Relaxed structures: amorphous Ge37Se34Te29

A learned potential made each cell by melting and quenching, and DFT then relaxed it at 0 K.

A cell of the glass, with its volume free (Ge37Se34Te29), relaxed in r2SCAN+rVV10:
100
Lattice="14.5995 0 0 0 14.5995 0 0 0 14.5995" pbc="T T T"
Ge 13.532 12.611 0.023
Se 13.971 3.252 0.141
Se 13.12 7.039 0.223
Se 11.223 12.92 0.192
Te 3.968 5.328 0.353
Ge 5.872 7.313 0.396
Se 14.224 10.403 0.455
Ge 6.342 3.824 1.11
Ge 8.052 0.106 1.555
Ge 11.001 1.756 1.601
Se 0.327 13.627 1.681
Se 10.225 8.182 2.046
Se 2.982 8.742 2.031
Ge 12.455 3.755 2.094
Ge 9.42 5.808 2.058
Se 5.615 14.525 2.147
Ge 3.007 6.384 2.548
Se 6.564 10.357 2.495
Ge 11.632 13.904 2.492
Te 0.506 5.789 2.891
Te 8.743 2.506 2.977
Te 6.944 6.303 3.25
Ge 4.404 10.033 3.434
Te 1.405 1.715 3.459
Se 12.459 10.463 3.585
Se 3.385 12.185 3.569
Te 9.183 13.224 3.618
Te 13.37 2.053 4.097
Ge 7.095 8.715 4.177
Ge 10.991 8.673 4.205
Ge 1.661 4.067 4.486
Te 10.639 4.95 4.655
Te 4.022 5.228 4.721
Ge 9.972 0.908 4.909
Se 14.561 13.105 5.276
Te 12.402 6.894 5.5
Se 5.064 9.023 5.477
Ge 13.656 10.92 5.546
Ge 2.009 11.889 5.464
Te 4.716 2.011 5.738
Te 9.019 9.328 5.75
Se 1.125 9.705 5.764
Te 8.376 5.15 6.436
Se 0.453 4.295 6.585
Ge 1.437 6.633 6.732
Te 5.861 14.354 6.811
Se 8.317 1.16 6.885
Se 0.607 0.98 7.344
Se 12.165 10.625 7.358
Te 3.551 12.598 7.515
Te 11.869 0.167 7.818
Se 8.711 11.98 7.941
Ge 3.746 3.144 8.011
Se 11.849 3.903 8.061
Te 3.648 6.012 8.303
Ge 9.321 14.22 8.43
Ge 9.965 5.353 8.474
Ge 1.279 2.961 8.608
Ge 1.686 14.038 8.746
Se 0.061 7.089 8.822
Se 10.893 7.546 8.829
Ge 12.735 12.433 8.815
Te 6.853 8.27 8.886
Ge 6.751 5.535 9.042
Se 0.444 12.07 9.208
Se 5.501 2.559 9.521
Ge 11.142 2.178 9.757
Ge 13.83 4.268 10.01
Ge 9.101 8.566 10.07
Ge 9.236 11.062 10.096
Ge 1.956 6.734 10.229
Se 8.711 4.784 10.364
Se 2.284 0.583 10.717
Te 8.691 0.341 10.869
Se 5.314 12.803 10.911
Te 11.562 11.854 11.047
Se 13.289 1.883 11.098
Ge 4.707 0.974 11.236
Te 5.238 5.283 11.342
Te 13.516 8.765 11.355
Ge 7.705 12.561 11.419
Te 2.631 8.777 11.733
Te 11.667 5.168 11.824
Te 1.257 4.907 12.061
Te 5.31 7.965 12.178
Se 9.208 8.026 12.426
Ge 13.787 6.47 12.617
Se 14.565 13.59 12.714
Ge 12.315 2.948 13.11
Ge 5.082 13.02 13.36
Se 6.472 2.26 13.746
Te 10.173 10.09 13.678
Se 10.296 2.02 13.847
Ge 12.688 9.166 13.793
Te 7.374 11.93 13.943
Te 7.796 5.527 14.178
Se 3.169 11.902 14.156
Se 2.787 1.329 14.283
Ge 1.699 13.814 14.332
Ge 5.042 0.588 14.563

A cell of the glass, with its volume free (Ge37Se34Te29), relaxed in r2SCAN+rVV10:
100
Lattice="14.7586 0 0 0 14.7586 0 0 0 14.7586" pbc="T T T"
Ge 13.383 11.289 0.12
Ge 10.039 11.755 0.134
Te 9.753 4.005 0.229
Se 11.336 9.812 0.173
Ge 0.858 7.968 0.448
Se 1.788 10.151 0.479
Te 0.896 13.886 0.565
Ge 10.319 1.214 0.665
Te 6.721 0.093 0.757
Ge 0.823 4.463 1.016
Te 2.716 6.233 0.972
Ge 13.413 5.602 1.18
Se 12.658 1.777 1.299
Se 8.226 8.484 1.405
Ge 5.978 9.226 1.423
Te 5.12 3.622 1.502
Ge 11.797 3.889 1.911
Se 5.612 11.475 1.927
Ge 3.018 2.18 2.061
Se 13.889 7.709 2.131
Se 9.643 12.224 2.455
Ge 8.14 14.043 2.793
Te 13.181 11.223 2.913
Se 9.194 1.449 3.022
Ge 1.777 13.742 3.036
Se 1.168 3.269 3.056
Se 3.655 0.399 3.434
Se 5.202 8.131 3.378
Ge 7.551 7.664 3.546
Se 2.457 11.589 3.651
Te 7.751 5.112 3.764
Ge 12.454 13.719 3.828
Te 11.818 3.918 4.496
Se 7.299 13.114 4.791
Se 0.132 14.155 4.788
Ge 0.323 11.552 4.931
Ge 10.775 1.37 5.035
Ge 6.76 2.322 5.039
Se 8.822 9.09 4.961
Ge 9.59 5.164 5.695
Te 12.672 8.644 5.837
Se 11.356 12.527 5.872
Ge 6.39 0.102 6.197
Te 4.794 3.666 6.242
Se 14.493 5.165 6.573
Te 8.932 2.687 6.726
Te 2.101 8.591 6.749
Te 3.954 14.108 6.801
Te 5.21 10.716 6.928
Se 1.268 1.92 7.207
Ge 14.581 7.465 7.178
Ge 8.103 8.664 7.187
Se 5.757 8.243 7.311
Ge 1.852 11.231 7.351
Se 12.898 0.863 7.612
Ge 3.607 1.8 7.602
Ge 12.264 13.362 7.835
Ge 12.526 9.57 8.241
Ge 0.791 3.941 8.325
Se 8.6 10.717 8.298
Te 7.803 14.274 8.351
Te 9.703 7.04 8.543
Te 14.115 11.634 8.734
Se 2.565 5.413 8.876
Te 6.557 4.807 9.014
Se 13.753 7.867 9.394
Ge 10.326 9.499 9.353
Ge 4.903 11.31 9.491
Se 2.59 11.664 9.839
Ge 13.049 1.389 9.972
Se 3.901 1.833 9.963
Ge 4.232 4.164 10.097
Te 10.884 13.06 10.066
Se 14.051 3.572 10.205
Te 6.125 13.495 10.339
Te 10.442 1.228 10.603
Te 10.39 4.136 10.717
Se 5.516 9.362 10.745
Ge 7.844 4.769 11.318
Te 14.534 14.561 11.36
Ge 10.205 7.218 11.569
Se 10.543 9.655 11.703
Ge 13.021 12.324 11.66
Te 3.864 5.15 12.46
Se 8.055 6.779 12.59
Te 1.732 10.312 12.623
Te 7.331 2.605 12.708
Ge 4.386 10.087 12.678
Te 14.624 7.804 12.767
Ge 11.754 3.565 13.051
Se 4.572 12.42 13.168
Se 3.912 1.034 13.25
Se 8.131 11.336 13.515
Te 12.304 6.261 13.623
Ge 4.972 3.151 13.667
Se 0.72 3.062 13.84
Te 11.749 13.503 13.99
Se 5.081 8.375 14.156
Ge 2.091 1.35 14.737
Ge 6.403 12.439 14.688

A cell of the glass, with its volume free (Ge37Se34Te29), relaxed in r2SCAN+rVV10:
100
Lattice="14.6094 0 0 0 14.6094 0 0 0 14.6094" pbc="T T T"
Se 5.776 13.178 0.046
Te 2.992 1.432 0.349
Ge 10.978 0.956 0.739
Ge 14.407 9.622 0.799
Se 2.12 8.714 0.939
Ge 2.396 3.865 1.092
Se 6.998 9.57 1.174
Se 10.276 3.15 1.327
Ge 3.878 12.764 1.532
Ge 11.237 8.284 1.588
Te 14.491 4.001 1.654
Ge 8.721 11.125 1.741
Ge 7.197 14.601 1.713
Te 4.088 5.645 1.834
Se 9.673 6.511 1.913
Se 13.445 7.811 2.237
Te 0.054 11.696 2.768
Se 11.609 0.194 2.91
Te 3.732 0.347 2.865
Te 7.02 3.646 2.925
Se 10.538 10.17 2.928
Se 4.302 11.047 3.089
Se 8.041 12.851 3.191
Ge 10.703 2.336 3.542
Ge 5.095 4.931 4.114
Ge 14.536 3.672 4.214
Ge 2.161 11.148 4.203
Te 5.425 7.509 4.455
Ge 12.955 10.462 4.504
Te 0.307 1.181 4.747
Te 12.013 4.215 4.812
Te 8.412 2.324 5.015
Se 2.149 8.929 5.012
Se 3.766 3.628 5.534
Te 1.578 5.224 5.595
Se 9.089 6.513 5.829
Se 12.435 12.497 5.828
Te 5.827 13.625 5.821
Te 7.989 10.372 5.901
Ge 0.028 9.317 6.002
Te 2.223 12.958 6.13
Te 13.668 6.891 6.256
Ge 7.134 7.872 6.377
Ge 7.644 4.619 6.651
Se 11.363 9.265 7.136
Ge 14.405 12.55 7.083
Ge 14.508 1.704 7.267
Ge 6.14 11.541 7.437
Te 9.808 0.257 7.466
Se 5.607 0.877 7.548
Te 12.494 3.278 7.919
Ge 9.592 10.808 8.123
Ge 10.492 7.121 8.215
Te 2.112 2.381 8.335
Te 4.597 9.684 8.373
Te 0.34 10.374 8.469
Se 13.853 14.355 8.614
Ge 7.557 0.066 8.662
Se 8.984 4.365 8.706
Ge 14.323 6.056 8.747
Ge 6.281 7.602 8.719
Te 2.119 7.294 9.022
Ge 12.362 9.993 9.375
Se 7.055 12.467 9.427
Se 5.12 3.563 9.666
Te 8.614 8.668 9.657
Te 3.106 13.257 9.835
Ge 10.52 1.126 10.024
Ge 1.087 4.159 10.089
Ge 7.423 3.543 10.251
Te 12.705 7.491 10.345
Te 13.334 2.841 10.543
Ge 0.927 0.11 10.606
Se 7.908 1.18 10.797
Se 10.74 13.393 10.838
Ge 4.551 2.225 11.594
Ge 1.863 7.514 11.587
Se 4.484 14.433 11.626
Se 14.461 12.747 11.789
Se 1.307 9.821 11.926
Se 2.236 2.696 12.16
Ge 7.727 4.434 12.541
Se 8.254 11.405 12.477
Ge 12.388 13.558 12.511
Se 4.719 10.134 12.576
Te 4.01 6.509 12.684
Te 10.329 4.409 12.808
Te 0.063 6.044 12.819
Se 7.419 6.722 13.205
Ge 2.248 4.789 13.435
Se 12.617 1.073 13.639
Te 5.941 2.902 13.759
Se 10.927 8.544 13.832
Ge 2.661 10.216 13.837
Ge 6.448 10.92 13.939
Ge 9.618 6.575 14.125
Se 11.881 11.944 14.22
Ge 9.553 12.188 14.297
Se 8.994 14.549 14.338
Se 2.171 12.485 14.476

A cell of the glass, with its volume free (Ge37Se34Te29), relaxed in r2SCAN+rVV10:
100
Lattice="14.6531 0 0 0 14.6531 0 0 0 14.6531" pbc="T T T"
Ge 4.346 13.209 0.05
Ge 9.798 10.945 0.167
Te 11.632 5.744 0.276
Se 2.519 1.829 0.41
Ge 14.093 6.776 0.479
Te 8.457 8.836 0.849
Ge 2.222 12.199 0.832
Ge 14.519 0.733 0.913
Te 8.643 1.846 0.926
Te 4.264 6.526 1.023
Se 11.993 14.178 1.075
Ge 5.946 4.396 1.244
Ge 0.026 9.05 1.558
Te 0.443 4.608 1.679
Se 9.13 12.429 1.931
Te 5.631 14.222 2.078
Ge 10.637 0.965 2.376
Ge 3.683 1.223 2.436
Te 7.887 5.727 2.713
Ge 7.912 10.546 2.716
Ge 9.148 3.516 2.849
Se 11.554 3.163 2.888
Ge 2.789 5.495 2.992
Te 12.634 10.584 3.193
Te 11.844 6.81 3.434
Te 5.406 10.738 3.436
Te 1.854 12.259 3.416
Te 4.626 3.372 3.524
Te 1.155 8.011 3.804
Te 5.786 7.997 3.895
Ge 2.055 0.172 3.961
Te 14.435 1.434 3.962
Ge 14.188 5.66 4.073
Se 9.37 9.664 4.565
Ge 9.712 0.61 4.74
Se 8.367 2.571 4.901
Te 12.174 12.692 4.925
Ge 13.775 9.175 5.095
Te 7.907 13.421 5.267
Ge 9.855 11.784 5.789
Se 12.33 7.516 5.936
Ge 7.561 8.505 5.864
Se 3.174 0.225 6.048
Te 0.153 3.054 6.296
Se 14.615 10.663 6.733
Te 11.3 0.546 6.821
Se 5.624 2.881 6.918
Se 8.763 6.745 6.978
Te 2.613 7.155 6.997
Se 6.577 10.165 7.211
Ge 11.537 3.176 7.294
Ge 1.476 1.13 7.466
Ge 1.674 9.433 7.862
Se 3.397 11.082 8.047
Se 10.326 11.114 8.005
Se 9.031 3.393 8.353
Ge 7.014 1.77 8.484
Te 0.121 13.822 8.453
Ge 4.457 4.141 8.671
Ge 8.537 14.195 8.78
Se 5.687 6.952 8.924
Ge 8.163 10.622 8.904
Te 0.39 4.495 9.204
Ge 8.036 6.955 9.261
Ge 2.297 12.682 9.408
Ge 1.904 6.588 9.465
Se 12.284 2.407 9.649
Te 2.573 2.08 9.695
Te 4.271 14.413 9.741
Se 11.855 6.33 9.838
Se 7.11 12.445 9.941
Se 0.963 8.694 10.024
Ge 9.983 2.507 10.344
Se 8.613 8.905 10.503
Te 6.097 3.146 10.693
Se 12.38 9.925 10.712
Se 9.03 0.491 11.028
Ge 7.902 5.102 10.994
Ge 13.075 4.542 11.134
Ge 5.097 7.179 11.233
Se 3.206 5.728 11.309
Se 1.625 11.79 11.458
Te 12.603 13.698 11.622
Ge 12.265 7.739 11.667
Se 4.743 9.428 11.664
Se 9.719 4.07 12.126
Ge 0.77 14.055 12.083
Ge 11.648 11.446 12.373
Te 14.612 6.96 12.566
Se 6.76 6.314 12.724
Se 9.286 11.742 12.658
Te 3.671 0.522 13.105
Se 10.583 7.494 13.378
Se 5.784 11.874 13.485
Ge 11.643 0.915 13.553
Se 13.835 2.087 13.666
Ge 5.128 9.526 14.108
Se 0.273 13.111 14.415
Te 2.163 9.751 14.616
Se 12.163 10.687 14.57

A cell of the glass, with its volume free (Ge37Se34Te29), relaxed in r2SCAN+rVV10:
100
Lattice="14.6898 0 0 0 14.6898 0 0 0 14.6898" pbc="T T T"
Te 4.649 10.812 0.101
Se 8.252 12.64 0.38
Ge 10.216 8.18 0.758
Te 11.867 10.194 0.922
Te 2.865 14.665 1.24
Te 0.55 13.238 1.297
Se 6.793 1.299 1.424
Ge 9.466 2.999 1.416
Ge 2.867 6.565 1.544
Ge 13.068 1.613 1.591
Se 11.985 3.967 1.601
Te 0.312 6.921 1.663
Ge 4.489 12.713 1.843
Se 6.183 5.753 1.951
Ge 6.808 13.657 2.026
Te 10.607 0.57 2.21
Te 4.064 4.431 2.458
Te 10.173 6.599 2.811
Se 3.513 8.352 2.947
Ge 5.651 7.482 3.53
Se 7.117 9.334 3.509
Se 8.76 3.537 3.724
Se 4.02 11.354 3.748
Ge 13.652 1.201 4.089
Se 14.259 9.635 4.241
Se 1.365 1.418 4.253
Te 7.927 13.24 4.381
Ge 8.974 8.199 4.493
Ge 10.233 1.864 4.6
Se 0.769 5.047 4.822
Te 12.406 3.273 5.105
Te 10.267 10.392 5.167
Se 4.155 0.21 5.334
Te 12.406 13.734 5.299
Ge 3.493 12.667 5.655
Ge 12.451 9.174 5.77
Se 1.125 12.894 5.848
Ge 1.386 3.088 5.931
Te 5.47 6.441 5.886
Ge 0.635 10.602 6.126
Ge 6.362 14.537 6.126
Se 12.132 6.948 6.313
Se 7.305 1.932 6.436
Ge 7.947 6.985 6.441
Ge 9.32 0.398 6.499
Ge 0.003 6.712 6.543
Te 2.627 9.003 6.843
Te 3.73 3.322 7.096
Te 9.109 4.872 7.431
Te 4.675 11.368 7.642
Se 13.427 10.481 7.671
Ge 12.28 12.751 7.7
Te 0.09 2.165 8.009
Se 7.524 8.646 8.141
Te 6.328 13.471 8.46
Te 10.036 11.631 8.561
Ge 2.839 5.44 8.729
Te 0.036 5.071 8.791
Te 10.451 1.693 8.859
Ge 2.689 1.576 8.971
Ge 1.835 9.14 9.38
Se 13.452 13.719 9.515
Te 14.301 7.921 9.588
Ge 8.358 5.671 9.802
Te 9.355 8.12 9.837
Se 6.455 1.996 9.915
Te 1.749 11.668 10.02
Se 5.984 5.911 10.085
Ge 8.686 2.19 10.736
Se 3.497 8.193 10.816
Se 9.949 12.943 10.777
Ge 11.68 0.068 10.856
Te 2.871 3.694 10.853
Ge 5.487 3.803 11.098
Se 9.206 4.365 11.564
Se 7.013 10.968 11.607
Se 12.655 10.228 11.728
Ge 0.156 11.243 12.051
Se 0.655 0.438 12.269
Se 0.386 6.318 12.282
Se 12.616 3.151 12.351
Ge 8.987 9.728 12.368
Ge 2.135 7.843 12.734
Se 9.041 0.978 12.807
Se 5.378 14.202 12.831
Ge 10.921 11.583 13.029
Te 11.001 6.729 13.331
Ge 14.485 13.269 13.445
Ge 6.451 12.182 13.555
Ge 6.811 1.186 13.705
Te 5.712 3.531 13.652
Ge 14.075 1.847 13.82
Ge 13.332 8.647 13.792
Se 1.182 9.838 13.777
Se 12.184 13.606 13.81
Ge 12.48 4.732 14.098
Se 3.858 6.907 14.055
Ge 0.124 5.254 14.406
Te 7.864 8.638 14.49
Se 1.264 3.222 14.667

A cell of the glass, with its volume free (Ge37Se34Te29), relaxed in r2SCAN+rVV10:
100
Lattice="14.6255 0 0 0 14.6255 0 0 0 14.6255" pbc="T T T"
Ge 6.799 4.804 0.371
Ge 6.18 8.635 0.386
Se 8.049 10.49 0.45
Se 13.008 12.509 0.353
Ge 0.839 7.479 0.455
Ge 2.897 0.184 0.746
Te 9.52 13.844 0.654
Se 13.394 8.732 0.82
Ge 0.231 11.059 1.066
Se 5.163 0.824 1.267
Ge 7.011 12.56 1.435
Te 8.557 1.713 1.865
Se 4.153 11.171 2.386
Se 2.026 7.512 2.493
Se 2.598 3.525 2.612
Se 11.81 5.791 2.621
Te 1.43 14.177 2.833
Ge 4.772 2.495 2.925
Te 6.884 4.151 2.951
Te 6.243 7.887 3.04
Te 13.4 2.285 3.059
Te 10.548 9.343 3.053
Ge 9.526 6.631 3.238
Ge 13.212 8.919 3.249
Ge 3.942 9.036 3.263
Se 8.165 11.817 3.484
Se 14.156 11.057 3.625
Ge 1.277 1.947 3.879
Ge 4.44 13.326 3.997
Ge 12.443 4.37 4.366
Te 11.196 13.66 4.368
Se 4.401 1.4 5.033
Ge 6.847 13.1 4.99
Se 8.214 0.53 5.136
Ge 12.172 1.196 5.266
Ge 13.467 7.694 5.44
Se 2.821 8.828 5.387
Se 10.744 3.133 5.503
Se 10.46 10.053 5.523
Te 14.464 5.33 5.732
Se 9.52 6.299 5.695
Ge 12.642 11.753 5.795
Se 3.247 12.774 6.058
Ge 6.486 1.614 6.26
Se 6.839 3.938 6.32
Ge 11.179 7.791 6.331
Te 1.441 2.19 6.493
Te 6.631 7.967 6.798
Se 3.32 5.498 7.058
Te 14.593 9.425 7.054
Ge 13.735 1.296 7.22
Ge 4.388 9.19 7.19
Te 7.255 12.012 7.336
Ge 4.684 11.643 7.548
Ge 5.299 4.517 8.051
Te 14.461 13.567 8.099
Se 10.522 0.19 8.341
Se 11.066 11.237 8.467
Te 6.269 0.574 8.588
Se 11.146 7.651 8.698
Ge 12.664 9.457 8.854
Se 13.298 2.744 9.055
Ge 2.604 6.405 9.137
Se 9.498 3.683 9.243
Te 6.704 6.439 9.156
Ge 12.125 13.262 9.204
Se 3.331 8.671 9.271
Se 0.209 6.352 9.39
Te 4.48 2.503 9.482
Ge 11.093 2.059 9.746
Te 4.183 12.567 9.946
Te 1.716 11.362 10.477
Se 13.576 9.674 11.047
Te 3.094 5.019 11.237
Ge 9.256 5.082 11.31
Te 2.062 1.043 11.381
Se 6.853 4.437 11.472
Ge 14.557 7.51 11.473
Se 8.107 12.792 11.451
Se 11.905 12.798 11.533
Te 6.214 9.488 11.643
Ge 8.28 7.68 11.726
Ge 10.863 1.342 12.14
Ge 5.279 6.281 12.148
Te 10.297 9.367 12.229
Ge 1.288 13.339 12.165
Se 7.039 1.257 12.679
Ge 8.171 10.74 12.657
Te 12.772 6.108 12.809
Ge 8.947 14.503 12.831
Se 1.636 8.381 12.984
Ge 13.602 13.673 13.007
Se 10.158 3.459 13.206
Se 12.931 1.32 13.339
Te 1.692 1.992 13.931
Te 2.888 12.548 14.071
Ge 7.991 2.805 14.163
Te 14.622 5.073 14.548
Te 8.34 6.904 14.497
Te 4.37 5.291 14.581
